Relaxed structures from a DFT study of gaseous ZrCl(OH)3; name: chlorotrihydroxozirconium

They can include metastable forms and fragments. An ion may have rearranged or come apart. Learned potentials proposed many of the starting structures.

The neutral form of ZrCl(OH)3 (1 Cl, 3 H, 3 O and 1 Zr atoms, singlet), relaxed in ωB97X-D3(BJ):
8
pbc="F F F"
Zr 0.113 -0.239 -0.176
Cl 0.93 -2.036 -1.502
O 1.584 0.613 0.707
H 2.236 1.026 1.264
O -0.781 1.014 -1.316
H -1.15 1.744 -1.803
O -1.111 -0.938 1.12
H -1.82 -1.184 1.707

The anion of ZrCl(OH)3 (1 Cl, 3 H, 3 O and 1 Zr atoms, charge -1, doublet), relaxed in ωB97X-D3(BJ):
8
pbc="F F F"
Zr 0.206 0.028 -0.042
Cl -0.579 -1.975 -1.443
O 1.402 1.181 1.068
H 1.822 1.103 1.921
O -0.006 1.153 -1.704
H -0.466 0.807 -2.469
O -0.914 -0.772 1.447
H -1.464 -1.525 1.222
